Relaxed surfaces of LaFeTeO6 (P-31c)

Miller indices refer to the conventional cell with roughly a = 5.3 Å, c = 10.4 Å. A slab's termination, or an adsorbate's site, needn't be the most stable one. Unless it was free, the lattice is the bulk crystal's, which may come from another functional.

A (10-12) slab (8 Fe, 8 La, 48 O and 8 Te atoms), relaxed in r2SCAN:
72
Lattice="5.2146 0 0 -0.0008 13.7649 0 0 0 28.2142" pbc="T T F"
O 4.139 13.65 7.884
O 1.497 6.996 7.966
O 0.695 4.107 8.106
O 3.274 11.029 8.054
O 1.716 0.588 8.565
Fe 0.088 5.755 8.586
O 4.167 7.639 8.688
Te 2.71 12.69 8.655
La 2.436 3.056 8.908
La 5.165 9.742 9.019
O 3.457 5.246 9.18
O 1.009 12 9.179
Fe 0.033 0.064 9.463
Te 2.584 6.952 9.504
O 4.595 1.893 9.977
O 1.977 8.763 9.964
O 1.043 6.041 10.309
O 3.551 12.813 10.317
O 1.691 2.908 11.153
O 4.417 9.837 11.248
O 3.332 7.067 11.299
O 0.761 0.24 11.355
Te 0.091 2.003 11.754
Fe 2.675 8.909 11.811
O 4.423 3.69 12.096
O 1.67 10.659 12.222
La 5.198 6.028 12.475
La 2.582 12.931 12.593
O 3.767 1.298 12.679
O 1.025 8.24 12.753
Fe 2.707 3.031 12.903
Te 0.074 9.906 12.978
O 1.071 1.956 13.423
O 1.951 4.816 13.397
O 4.547 11.641 13.359
O 3.726 8.923 13.531
O 4.096 5.904 14.683
O 0.656 10.012 14.817
O 1.536 12.872 14.791
O 3.275 3.187 14.855
Te 2.533 4.922 15.236
Fe 5.115 11.797 15.311
O 1.583 6.587 15.462
O 4.055 13.529 15.535
La 0.025 1.897 15.621
La 2.624 8.799 15.74
O 0.937 4.169 15.992
O 3.399 11.138 16.118
Fe 5.147 5.919 16.403
Te 2.516 12.824 16.46
O 1.847 0.823 16.859
O 4.49 7.76 16.915
O 3.404 4.991 16.966
O 0.917 11.92 17.062
O 4.27 2.015 17.897
O 1.564 8.787 17.905
O 3.227 12.934 18.237
O 0.631 6.064 18.25
Te 0.024 7.875 18.71
Fe 2.575 0.998 18.752
O 1.598 2.827 19.035
O 4.365 9.582 19.034
La 2.657 5.085 19.195
La 0.171 11.772 19.306
O 3.655 7.189 19.526
O 0.893 0.475 19.649
Te 5.112 2.137 19.559
Fe 2.52 9.073 19.628
O 1.912 10.72 20.108
O 4.547 3.799 20.16
O 1.11 7.831 20.248
O 3.683 1.178 20.33

A (10-12) slab with OH added as an adsorbate (8 Fe, 1 H, 8 La, 49 O and 8 Te atoms, net moment 1 μB), relaxed in r2SCAN with the first 54 atoms held:
74
Lattice="5.2146 0 0 -0.0008 13.7649 0 0 0 28.2142" pbc="T T F"
O 4.139 13.65 6.634
O 1.497 6.996 6.716
O 3.274 11.029 6.804
O 0.695 4.107 6.856
O 1.716 0.588 7.315
Fe 0.088 5.755 7.336
O 4.167 7.639 7.438
Te 2.71 12.69 7.405
La 2.436 3.056 7.658
La 5.165 9.742 7.769
O 3.457 5.246 7.93
O 1.009 12 7.929
Fe 0.033 0.064 8.213
Te 2.584 6.952 8.254
O 4.595 1.893 8.727
O 1.977 8.763 8.714
O 1.043 6.041 9.059
O 3.551 12.813 9.067
O 1.691 2.908 9.903
O 3.332 7.067 10.049
O 4.417 9.837 9.998
O 0.761 0.24 10.105
Te 0.091 2.003 10.504
Fe 2.675 8.909 10.561
O 4.423 3.69 10.846
O 1.67 10.659 10.972
La 5.198 6.028 11.225
La 2.582 12.931 11.343
O 3.767 1.298 11.429
O 1.025 8.24 11.503
Fe 2.707 3.031 11.653
Te 0.074 9.906 11.728
O 1.951 4.816 12.147
O 4.547 11.641 12.109
O 1.071 1.956 12.173
O 3.726 8.923 12.281
O 4.096 5.904 13.433
O 1.536 12.872 13.541
O 3.275 3.187 13.605
O 0.656 10.012 13.567
Te 2.533 4.922 13.986
Fe 5.115 11.797 14.061
O 1.583 6.587 14.212
O 4.055 13.529 14.285
La 0.025 1.897 14.371
La 2.624 8.799 14.49
O 0.937 4.169 14.742
O 3.399 11.138 14.868
Fe 5.147 5.919 15.153
Te 2.516 12.824 15.21
O 1.847 0.823 15.609
O 3.404 4.991 15.716
O 4.49 7.76 15.665
O 0.917 11.92 15.812
O 1.534 8.805 16.638
O 4.368 1.918 16.742
O 3.258 12.878 16.969
O 0.581 6.118 17.071
Te 0.008 7.918 17.438
Fe 2.663 1.08 17.456
O 1.61 2.788 17.691
O 4.27 9.626 17.765
La 2.659 4.891 17.954
La 0.101 11.968 17.986
O 0.953 0.354 18.29
O 3.582 7.328 18.292
Fe 2.574 9.014 18.372
Te 5.203 2.079 18.516
O 4.446 3.79 18.749
O 1.989 10.561 18.76
O 1.109 8.035 19.004
O 3.698 1.069 19.096
H 1.61 1.69 20.256
O 0.815 2.245 20.26

A (10-12) slab (8 Fe, 8 La, 48 O and 8 Te atoms), relaxed in r2SCAN with the first 54 atoms held:
72
Lattice="5.2146 0 0 -0.0008 13.7649 0 0 0 28.2142" pbc="T T F"
O 4.139 13.65 6.634
O 1.497 6.996 6.716
O 3.274 11.029 6.804
O 0.695 4.107 6.856
O 1.716 0.588 7.315
Fe 0.088 5.755 7.336
O 4.167 7.639 7.438
Te 2.71 12.69 7.405
La 2.436 3.056 7.658
La 5.165 9.742 7.769
O 3.457 5.246 7.93
O 1.009 12 7.929
Fe 0.033 0.064 8.213
Te 2.584 6.952 8.254
O 4.595 1.893 8.727
O 1.977 8.763 8.714
O 1.043 6.041 9.059
O 3.551 12.813 9.067
O 1.691 2.908 9.903
O 3.332 7.067 10.049
O 4.417 9.837 9.998
O 0.761 0.24 10.105
Te 0.091 2.003 10.504
Fe 2.675 8.909 10.561
O 4.423 3.69 10.846
O 1.67 10.659 10.972
La 5.198 6.028 11.225
La 2.582 12.931 11.343
O 3.767 1.298 11.429
O 1.025 8.24 11.503
Fe 2.707 3.031 11.653
Te 0.074 9.906 11.728
O 1.951 4.816 12.147
O 4.547 11.641 12.109
O 1.071 1.956 12.173
O 3.726 8.923 12.281
O 4.096 5.904 13.433
O 1.536 12.872 13.541
O 3.275 3.187 13.605
O 0.656 10.012 13.567
Te 2.533 4.922 13.986
Fe 5.115 11.797 14.061
O 1.583 6.587 14.212
O 4.055 13.529 14.285
La 0.025 1.897 14.371
La 2.624 8.799 14.49
O 0.937 4.169 14.742
O 3.399 11.138 14.868
Fe 5.147 5.919 15.153
Te 2.516 12.824 15.21
O 1.847 0.823 15.609
O 3.404 4.991 15.716
O 4.49 7.76 15.665
O 0.917 11.92 15.812
O 1.537 8.79 16.641
O 4.369 1.964 16.777
O 3.279 12.874 16.951
O 0.571 6.104 17.07
Te 0.008 7.909 17.44
Fe 2.582 1.038 17.514
O 1.652 2.78 17.808
O 4.27 9.611 17.768
La 2.666 4.913 17.936
La 0.068 11.953 17.984
O 0.958 0.287 18.286
O 3.585 7.315 18.297
Fe 2.576 9 18.376
Te 5.13 2.074 18.527
O 1.995 10.54 18.77
O 4.414 3.84 18.853
O 1.109 8.013 19.006
O 3.636 0.969 19.086

A (10-12) slab (8 Fe, 8 La, 48 O and 8 Te atoms), relaxed in HSE06+D4 with the first 54 atoms held:
72
Lattice="5.2146 0 0 -0.0008 13.7649 0 0 0 28.2142" pbc="T T F"
O 4.139 13.65 6.634
O 1.497 6.996 6.716
O 3.274 11.029 6.804
O 0.695 4.107 6.856
O 1.716 0.588 7.315
Fe 0.088 5.755 7.336
O 4.167 7.639 7.438
Te 2.71 12.69 7.405
La 2.436 3.056 7.658
La 5.165 9.742 7.769
O 3.457 5.246 7.93
O 1.009 12 7.929
Fe 0.033 0.064 8.213
Te 2.584 6.952 8.254
O 4.595 1.893 8.727
O 1.977 8.763 8.714
O 1.043 6.041 9.059
O 3.551 12.813 9.067
O 1.691 2.908 9.903
O 3.332 7.067 10.049
O 4.417 9.837 9.998
O 0.761 0.24 10.105
Te 0.091 2.003 10.504
Fe 2.675 8.909 10.561
O 4.423 3.69 10.846
O 1.67 10.659 10.972
La 5.198 6.028 11.225
La 2.582 12.931 11.343
O 3.767 1.298 11.429
O 1.025 8.24 11.503
Fe 2.707 3.031 11.653
Te 0.074 9.906 11.728
O 1.951 4.816 12.147
O 4.547 11.641 12.109
O 1.071 1.956 12.173
O 3.726 8.923 12.281
O 4.096 5.904 13.433
O 1.536 12.872 13.541
O 3.275 3.187 13.605
O 0.656 10.012 13.567
Te 2.533 4.922 13.986
Fe 5.115 11.797 14.061
O 1.583 6.587 14.212
O 4.055 13.529 14.285
La 0.025 1.897 14.371
La 2.624 8.799 14.49
O 0.937 4.169 14.742
O 3.399 11.138 14.868
Fe 5.147 5.919 15.153
Te 2.516 12.824 15.21
O 1.847 0.823 15.609
O 3.404 4.991 15.716
O 4.49 7.76 15.665
O 0.917 11.92 15.812
O 4.272 2.006 16.612
O 1.558 8.773 16.626
O 0.642 6.079 16.984
O 3.225 12.943 16.969
Te 0.025 7.877 17.438
Fe 2.574 1.008 17.481
O 1.593 2.828 17.759
O 4.371 9.574 17.758
La 2.657 5.088 17.915
La 0.174 11.762 18.026
O 3.661 7.189 18.242
Te 5.112 2.138 18.26
Fe 2.52 9.069 18.335
O 0.886 0.49 18.363
O 4.546 3.792 18.847
O 1.907 10.711 18.809
O 3.696 1.197 19.043
O 1.105 7.845 18.965

A (10-12) slab with H2O added as an adsorbate (8 Fe, 2 H, 8 La, 49 O and 8 Te atoms), relaxed in r2SCAN+U with the first 22 atoms held:
75
Lattice="5.22 0 0 0 13.77 0 0 0 28.2239" pbc="T T F"
O 4.134 13.648 6.634
O 1.497 7.004 6.722
O 3.27 11.026 6.816
O 0.695 4.112 6.858
O 1.708 0.58 7.32
Fe 0.076 5.768 7.343
O 4.167 7.633 7.438
Te 2.709 12.693 7.407
La 2.42 3.053 7.65
La 5.171 9.741 7.769
O 3.447 5.246 7.938
O 1.008 11.998 7.938
Fe 0.026 0.046 8.235
Te 2.58 6.953 8.262
O 4.597 1.892 8.736
O 1.976 8.766 8.716
O 1.035 6.052 9.066
O 3.55 12.818 9.072
O 1.691 2.91 9.906
O 4.426 9.84 10.001
O 0.762 0.242 10.12
O 3.336 7.071 10.052
Te 0.09 2.01 10.509
Fe 2.679 8.919 10.566
O 4.429 3.697 10.854
O 1.671 10.666 10.976
La 5.2 6.033 11.232
O 3.774 1.305 11.445
La 2.589 12.936 11.351
O 1.023 8.244 11.502
Fe 2.707 3.035 11.66
Te 0.077 9.909 11.733
O 4.55 11.643 12.109
O 1.069 1.969 12.181
O 1.952 4.829 12.157
O 3.731 8.93 12.291
O 4.092 5.923 13.444
O 1.543 12.884 13.536
O 3.28 3.203 13.62
O 0.666 10.013 13.568
Te 2.53 4.934 13.997
Fe 5.121 11.809 14.06
O 1.582 6.601 14.22
O 4.055 13.539 14.304
La 0.013 1.901 14.37
La 2.635 8.81 14.506
O 0.931 4.177 14.741
O 3.397 11.139 14.864
Fe 5.147 5.925 15.154
Te 2.511 12.823 15.216
O 1.832 0.827 15.599
O 3.399 5.012 15.732
O 4.526 7.788 15.692
O 0.913 11.918 15.791
O 4.258 2.007 16.669
O 1.62 8.807 16.713
O 0.658 6.062 16.991
O 3.173 12.932 17.01
Fe 2.559 1.03 17.469
Te 0.074 7.867 17.478
O 1.578 2.841 17.772
O 4.439 9.563 17.851
La 2.644 5.1 17.977
La 0.299 11.729 18.116
Te 5.105 2.142 18.33
O 3.711 7.178 18.303
O 0.887 0.495 18.43
Fe 2.597 9.004 18.448
O 4.551 3.809 18.921
O 1.171 7.746 19.01
O 2.025 10.654 19.026
O 3.654 1.211 19.107
H 3.099 11.74 19.716
H 3.665 13.244 19.845
O 3.899 12.299 19.94

A (10-12) slab with H2O added as an adsorbate (8 Fe, 2 H, 8 La, 49 O and 8 Te atoms), relaxed in r2SCAN+U with the first 22 atoms held:
75
Lattice="5.22 0 0 0 13.77 0 0 0 28.2239" pbc="T T F"
O 4.134 13.648 6.634
O 1.497 7.004 6.722
O 3.27 11.026 6.816
O 0.695 4.112 6.858
O 1.708 0.58 7.32
Fe 0.076 5.768 7.343
O 4.167 7.633 7.438
Te 2.709 12.693 7.407
La 2.42 3.053 7.65
La 5.171 9.741 7.769
O 3.447 5.246 7.938
O 1.008 11.998 7.938
Fe 0.026 0.046 8.235
Te 2.58 6.953 8.262
O 4.597 1.892 8.736
O 1.976 8.766 8.716
O 1.035 6.052 9.066
O 3.55 12.818 9.072
O 1.691 2.91 9.906
O 4.426 9.84 10.001
O 0.762 0.242 10.12
O 3.336 7.071 10.052
Te 0.088 2.01 10.509
Fe 2.678 8.918 10.568
O 4.428 3.697 10.849
O 1.671 10.666 10.978
La 5.204 6.029 11.229
La 2.588 12.939 11.349
O 3.766 1.301 11.428
O 1.024 8.247 11.512
Fe 2.707 3.03 11.656
Te 0.075 9.913 11.735
O 4.555 11.65 12.11
O 1.059 1.971 12.185
O 1.96 4.83 12.156
O 3.729 8.938 12.293
O 4.124 5.909 13.432
O 1.541 12.893 13.547
O 3.291 3.188 13.601
O 0.661 10.025 13.573
Te 2.56 4.929 13.987
Fe 5.125 11.818 14.064
O 1.611 6.592 14.242
O 4.061 13.55 14.287
La 0.028 1.916 14.392
La 2.62 8.815 14.504
O 0.966 4.172 14.756
O 3.402 11.152 14.862
Fe 5.175 5.913 15.173
Te 2.524 12.837 15.213
O 1.858 0.836 15.621
O 3.445 4.969 15.697
O 4.476 7.752 15.667
O 0.926 11.94 15.822
O 4.291 2.056 16.715
O 1.54 8.781 16.677
O 3.263 12.952 16.974
O 0.611 6.08 17.058
Fe 2.607 1.006 17.501
Te 5.204 7.891 17.462
O 4.331 9.603 17.735
O 1.612 2.806 17.838
La 2.755 5.017 17.977
La 0.152 11.777 18.075
O 3.617 7.223 18.306
O 0.935 0.442 18.423
Te 5.15 2.086 18.378
Fe 2.501 9.09 18.385
O 1.912 10.759 18.859
O 3.723 1.108 19.109
O 4.589 3.723 19.063
O 1.006 7.948 19.055
H 1.069 6.399 19.846
H 0.531 4.902 19.878
O 1.33 5.454 19.995

A (10-12) slab with H2O added as an adsorbate (8 Fe, 2 H, 8 La, 49 O and 8 Te atoms), relaxed in r2SCAN+U with the first 22 atoms held:
75
Lattice="5.22 0 0 0 13.77 0 0 0 28.2239" pbc="T T F"
O 4.134 13.648 6.634
O 1.497 7.004 6.722
O 3.27 11.026 6.816
O 0.695 4.112 6.858
O 1.708 0.58 7.32
Fe 0.076 5.768 7.343
O 4.167 7.633 7.438
Te 2.709 12.693 7.407
La 2.42 3.053 7.65
La 5.171 9.741 7.769
O 3.447 5.246 7.938
O 1.008 11.998 7.938
Fe 0.026 0.046 8.235
Te 2.58 6.953 8.262
O 4.597 1.892 8.736
O 1.976 8.766 8.716
O 1.035 6.052 9.066
O 3.55 12.818 9.072
O 1.691 2.91 9.906
O 4.426 9.84 10.001
O 0.762 0.242 10.12
O 3.336 7.071 10.052
Te 0.083 2.011 10.517
Fe 2.683 8.914 10.567
O 4.418 3.697 10.851
O 1.679 10.657 10.963
La 5.201 6.021 11.221
La 2.6 12.929 11.324
O 3.749 1.3 11.417
O 1.025 8.237 11.496
Fe 2.696 3.022 11.666
Te 0.086 9.905 11.727
O 4.581 11.648 12.108
O 1.033 1.986 12.208
O 1.964 4.836 12.156
O 3.738 8.939 12.29
O 4.119 5.93 13.434
O 1.632 12.844 13.524
O 3.293 3.207 13.615
O 0.69 10.01 13.558
Te 2.557 4.948 13.985
Fe 5.188 11.816 14.041
O 1.615 6.613 14.23
O 4.144 13.548 14.305
La 0.003 1.967 14.48
La 2.657 8.824 14.503
O 0.962 4.198 14.752
O 3.481 11.147 14.884
Fe 5.173 5.949 15.159
Te 2.594 12.826 15.196
O 1.928 0.85 15.535
O 3.442 4.993 15.709
O 4.515 7.79 15.677
O 0.991 11.932 15.786
O 1.597 8.819 16.672
O 4.344 1.937 16.852
O 0.641 6.095 17.012
O 3.245 12.971 16.992
Fe 2.605 1.072 17.384
Te 0.054 7.907 17.471
O 1.655 2.85 17.739
O 4.409 9.614 17.785
La 2.696 5.12 17.948
La 0.269 11.779 18.023
O 0.902 0.451 18.338
O 3.685 7.242 18.3
Fe 2.567 9.08 18.4
Te 0.05 2.185 18.529
O 4.458 3.823 18.841
O 1.963 10.738 18.902
O 1.134 7.853 19.011
O 3.659 1.148 19.239
H 3.157 1.713 19.849
O 0.805 2.242 20.339
H 0.925 1.324 20.61

A (10-12) slab with NH3 added as an adsorbate (8 Fe, 3 H, 8 La, 1 N, 48 O and 8 Te atoms), relaxed in r2SCAN+U with the first 22 atoms held:
76
Lattice="5.22 0 0 0 13.77 0 0 0 28.2239" pbc="T T F"
O 4.134 13.648 6.634
O 1.497 7.004 6.722
O 3.27 11.026 6.816
O 0.695 4.112 6.858
O 1.708 0.58 7.32
Fe 0.076 5.768 7.343
O 4.167 7.633 7.438
Te 2.709 12.693 7.407
La 2.42 3.053 7.65
La 5.171 9.741 7.769
O 3.447 5.246 7.938
O 1.008 11.998 7.938
Fe 0.026 0.046 8.235
Te 2.58 6.953 8.262
O 4.597 1.892 8.736
O 1.976 8.766 8.716
O 1.035 6.052 9.066
O 3.55 12.818 9.072
O 1.691 2.91 9.906
O 4.426 9.84 10.001
O 0.762 0.242 10.12
O 3.336 7.071 10.052
Te 0.091 2.009 10.508
Fe 2.678 8.919 10.565
O 4.431 3.696 10.855
O 1.671 10.668 10.976
La 5.201 6.034 11.232
O 3.778 1.303 11.448
La 2.585 12.94 11.356
O 1.025 8.247 11.504
Fe 2.71 3.031 11.658
Te 0.076 9.912 11.733
O 4.55 11.645 12.115
O 1.074 1.959 12.178
O 1.946 4.821 12.152
O 3.733 8.93 12.289
O 4.083 5.917 13.436
O 1.546 12.884 13.549
O 3.276 3.197 13.619
O 0.665 10.014 13.568
Te 2.523 4.928 13.991
Fe 5.123 11.807 14.07
O 1.573 6.595 14.209
O 4.057 13.533 14.322
La 0.021 1.889 14.366
La 2.626 8.807 14.493
O 0.923 4.171 14.735
O 3.399 11.135 14.878
Fe 5.138 5.921 15.144
Te 2.512 12.817 15.232
O 1.834 0.818 15.617
O 3.388 5.011 15.726
O 4.505 7.781 15.679
O 0.916 11.91 15.803
O 4.267 2.011 16.656
O 1.597 8.795 16.691
O 0.64 6.065 16.981
O 3.182 12.928 17.032
Fe 2.568 1.029 17.489
Te 0.051 7.869 17.465
O 1.593 2.851 17.752
O 4.41 9.565 17.833
La 2.626 5.108 17.96
La 0.258 11.742 18.127
Te 5.114 2.17 18.313
O 3.692 7.182 18.298
O 0.89 0.52 18.446
Fe 2.566 9.017 18.422
O 4.582 3.845 18.905
O 1.147 7.747 18.998
O 1.947 10.632 19.018
O 3.662 1.264 19.108
H 3.142 11.736 20.056
H 3.762 13.274 20.173
N 3.987 12.282 20.261
H 4.264 12.1 21.217

A (10-12) slab with NH3 added as an adsorbate (8 Fe, 3 H, 8 La, 1 N, 48 O and 8 Te atoms), relaxed in r2SCAN+U with the first 22 atoms held:
76
Lattice="5.22 0 0 0 13.77 0 0 0 28.2239" pbc="T T F"
O 4.134 13.648 6.634
O 1.497 7.004 6.722
O 3.27 11.026 6.816
O 0.695 4.112 6.858
O 1.708 0.58 7.32
Fe 0.076 5.768 7.343
O 4.167 7.633 7.438
Te 2.709 12.693 7.407
La 2.42 3.053 7.65
La 5.171 9.741 7.769
O 3.447 5.246 7.938
O 1.008 11.998 7.938
Fe 0.026 0.046 8.235
Te 2.58 6.953 8.262
O 4.597 1.892 8.736
O 1.976 8.766 8.716
O 1.035 6.052 9.066
O 3.55 12.818 9.072
O 1.691 2.91 9.906
O 4.426 9.84 10.001
O 0.762 0.242 10.12
O 3.336 7.071 10.052
Te 0.088 2.011 10.508
Fe 2.679 8.917 10.568
O 4.429 3.698 10.849
O 1.671 10.665 10.98
La 5.199 6.03 11.234
La 2.59 12.939 11.349
O 3.768 1.303 11.431
O 1.026 8.244 11.512
Fe 2.707 3.035 11.656
Te 0.076 9.909 11.734
O 4.551 11.645 12.108
O 1.062 1.972 12.182
O 1.958 4.833 12.166
O 3.731 8.93 12.29
O 4.123 5.908 13.444
O 1.531 12.89 13.541
O 3.29 3.187 13.603
O 0.658 10.019 13.573
Te 2.558 4.926 13.999
Fe 5.116 11.812 14.059
O 1.609 6.587 14.262
O 4.05 13.546 14.277
La 0.022 1.91 14.378
La 2.627 8.806 14.504
O 0.964 4.167 14.766
O 3.392 11.149 14.855
Fe 5.173 5.907 15.192
Te 2.514 12.833 15.205
O 1.843 0.83 15.613
O 3.446 4.961 15.709
O 4.471 7.74 15.683
O 0.915 11.938 15.815
O 4.278 2.038 16.694
O 1.537 8.783 16.664
O 3.249 12.951 16.966
O 0.606 6.082 17.093
Fe 2.592 1.006 17.492
Te 5.204 7.902 17.477
O 4.328 9.619 17.723
O 1.598 2.81 17.824
La 2.739 5.039 17.989
La 0.137 11.792 18.06
O 3.616 7.244 18.324
O 0.925 0.448 18.421
Te 5.133 2.089 18.356
Fe 2.494 9.117 18.372
O 1.91 10.789 18.849
O 4.558 3.712 19.048
O 3.714 1.099 19.095
O 1.011 7.997 19.056
H 0.622 4.819 20.238
H 1.169 6.374 20.2
N 1.46 5.397 20.293
H 1.88 5.266 21.204

A (10-12) slab with NH3 added as an adsorbate (8 Fe, 3 H, 8 La, 1 N, 48 O and 8 Te atoms), relaxed in r2SCAN+U with the first 22 atoms held:
76
Lattice="5.22 0 0 0 13.77 0 0 0 28.2239" pbc="T T F"
O 4.134 13.648 6.634
O 1.497 7.004 6.722
O 3.27 11.026 6.816
O 0.695 4.112 6.858
O 1.708 0.58 7.32
Fe 0.076 5.768 7.343
O 4.167 7.633 7.438
Te 2.709 12.693 7.407
La 2.42 3.053 7.65
La 5.171 9.741 7.769
O 3.447 5.246 7.938
O 1.008 11.998 7.938
Fe 0.026 0.046 8.235
Te 2.58 6.953 8.262
O 4.597 1.892 8.736
O 1.976 8.766 8.716
O 1.035 6.052 9.066
O 3.55 12.818 9.072
O 1.691 2.91 9.906
O 4.426 9.84 10.001
O 0.762 0.242 10.12
O 3.336 7.071 10.052
Te 0.084 2.01 10.515
Fe 2.679 8.914 10.571
O 4.419 3.695 10.843
O 1.675 10.658 10.969
La 5.203 6.018 11.209
La 2.594 12.928 11.331
O 3.749 1.296 11.409
O 1.018 8.238 11.498
Fe 2.7 3.017 11.658
Te 0.08 9.907 11.733
O 1.975 4.842 12.148
O 4.578 11.653 12.11
O 1.034 1.988 12.205
O 3.728 8.947 12.299
O 4.155 5.916 13.424
O 1.617 12.871 13.538
O 3.309 3.2 13.594
O 0.684 10.015 13.565
Te 2.586 4.943 13.967
Fe 5.179 11.829 14.046
O 1.656 6.612 14.247
O 4.131 13.562 14.316
La 0.026 1.959 14.482
La 2.652 8.849 14.534
O 1.004 4.196 14.764
O 3.472 11.164 14.887
Fe 5.209 5.945 15.155
Te 2.581 12.848 15.215
O 1.901 0.846 15.593
O 3.491 4.96 15.68
O 4.5 7.754 15.688
O 0.987 11.92 15.791
O 1.555 8.794 16.693
O 4.271 2.032 16.806
O 0.638 6.064 17.037
O 3.253 12.956 17.002
Fe 2.586 1.027 17.507
Te 0.015 7.867 17.494
O 4.353 9.572 17.789
O 1.577 2.82 17.85
La 2.743 5.018 17.868
La 0.215 11.749 18.007
O 0.867 0.415 18.343
O 3.641 7.181 18.302
Fe 2.517 9.059 18.416
Te 5.134 2.108 18.501
O 1.917 10.72 18.916
O 4.487 3.789 19.005
O 1.074 7.859 19.049
O 3.645 1.162 19.216
H 1.987 1.842 20.251
N 1.005 2.037 20.496
H 0.913 2.916 20.993
H 0.638 1.28 21.06

A (10-12) slab with NH3 added as an adsorbate (8 Fe, 3 H, 8 La, 1 N, 48 O and 8 Te atoms), relaxed in r2SCAN+U with the first 22 atoms held:
76
Lattice="5.22 0 0 0 13.77 0 0 0 28.2239" pbc="T T F"
O 4.134 13.648 6.634
O 1.497 7.004 6.722
O 3.27 11.026 6.816
O 0.695 4.112 6.858
O 1.708 0.58 7.32
Fe 0.076 5.768 7.343
O 4.167 7.633 7.438
Te 2.709 12.693 7.407
La 2.42 3.053 7.65
La 5.171 9.741 7.769
O 3.447 5.246 7.938
O 1.008 11.998 7.938
Fe 0.026 0.046 8.235
Te 2.58 6.953 8.262
O 4.597 1.892 8.736
O 1.976 8.766 8.716
O 1.035 6.052 9.066
O 3.55 12.818 9.072
O 1.691 2.91 9.906
O 4.426 9.84 10.001
O 0.762 0.242 10.12
O 3.336 7.071 10.052
Te 0.082 2.01 10.518
Fe 2.682 8.913 10.569
O 4.415 3.696 10.846
O 1.678 10.655 10.962
La 5.201 6.016 11.212
La 2.601 12.925 11.319
O 3.743 1.298 11.408
O 1.021 8.235 11.494
Fe 2.694 3.017 11.664
Te 0.086 9.904 11.729
O 4.586 11.65 12.109
O 1.025 1.993 12.214
O 1.974 4.843 12.151
O 3.734 8.944 12.294
O 4.141 5.929 13.429
O 1.647 12.841 13.523
O 3.304 3.207 13.604
O 0.693 10.009 13.56
Te 2.576 4.951 13.974
Fe 5.199 11.823 14.039
O 1.642 6.617 14.242
O 4.158 13.556 14.314
La 0.004 1.983 14.51
La 2.662 8.839 14.518
O 0.986 4.204 14.754
O 3.496 11.153 14.89
Fe 5.195 5.954 15.157
Te 2.605 12.832 15.198
O 1.932 0.853 15.535
O 3.473 4.973 15.692
O 4.513 7.778 15.683
O 1.004 11.929 15.784
O 1.584 8.811 16.681
O 4.32 1.974 16.888
O 0.638 6.086 17.026
O 3.251 12.977 16.992
Fe 2.591 1.072 17.397
Te 0.041 7.896 17.484
O 1.622 2.846 17.73
O 4.392 9.604 17.785
La 2.722 5.08 17.906
La 0.261 11.774 18.014
O 0.883 0.44 18.334
O 3.67 7.226 18.303
Fe 2.552 9.074 18.407
Te 0.038 2.171 18.571
O 4.451 3.819 18.927
O 1.952 10.735 18.907
O 1.112 7.862 19.03
O 3.621 1.129 19.25
H 3.048 1.671 19.826
N 0.931 2.186 20.406
H 0.774 1.28 20.837
H 0.46 2.885 20.973

A (10-12) slab (8 Fe, 8 La, 48 O and 8 Te atoms), relaxed in r2SCAN+U with the first 22 atoms held:
72
Lattice="5.22 0 0 0 13.77 0 0 0 28.2239" pbc="T T F"
O 4.134 13.648 6.634
O 1.497 7.004 6.722
O 3.27 11.026 6.816
O 0.695 4.112 6.858
O 1.708 0.58 7.32
Fe 0.076 5.768 7.343
O 4.167 7.633 7.438
Te 2.709 12.693 7.407
La 2.42 3.053 7.65
La 5.171 9.741 7.769
O 3.447 5.246 7.938
O 1.008 11.998 7.938
Fe 0.026 0.046 8.235
Te 2.58 6.953 8.262
O 4.597 1.892 8.736
O 1.976 8.766 8.716
O 1.035 6.052 9.066
O 3.55 12.818 9.072
O 1.691 2.91 9.906
O 4.426 9.84 10.001
O 0.762 0.242 10.12
O 3.336 7.071 10.052
Te 0.09 2.01 10.508
Fe 2.679 8.919 10.567
O 4.43 3.697 10.855
O 1.671 10.667 10.979
La 5.2 6.034 11.234
O 3.772 1.303 11.439
La 2.587 12.941 11.355
O 1.025 8.246 11.507
Fe 2.708 3.033 11.659
Te 0.076 9.911 11.734
O 4.549 11.644 12.112
O 1.069 1.963 12.18
O 1.947 4.824 12.155
O 3.733 8.928 12.287
O 4.091 5.914 13.44
O 1.538 12.877 13.548
O 3.277 3.198 13.615
O 0.658 10.016 13.571
Te 2.529 4.93 13.993
Fe 5.118 11.807 14.068
O 1.579 6.595 14.219
O 4.054 13.537 14.289
La 0.018 1.9 14.374
La 2.626 8.807 14.495
O 0.933 4.174 14.746
O 3.397 11.143 14.873
Fe 5.146 5.923 15.16
Te 2.516 12.83 15.22
O 1.843 0.827 15.607
O 3.399 5.001 15.725
O 4.489 7.77 15.677
O 0.916 11.929 15.821
O 4.274 2.021 16.657
O 1.571 8.788 16.663
O 0.629 6.073 17.011
O 3.226 12.948 16.993
Fe 2.579 1.024 17.492
Te 0.027 7.886 17.467
O 1.597 2.841 17.79
O 4.381 9.593 17.793
La 2.655 5.098 17.957
La 0.19 11.786 18.078
Te 5.116 2.147 18.321
O 3.66 7.207 18.291
O 0.898 0.49 18.407
Fe 2.532 9.07 18.386
O 4.555 3.814 18.911
O 1.911 10.725 18.872
O 1.11 7.833 19.007
O 3.691 1.192 19.094
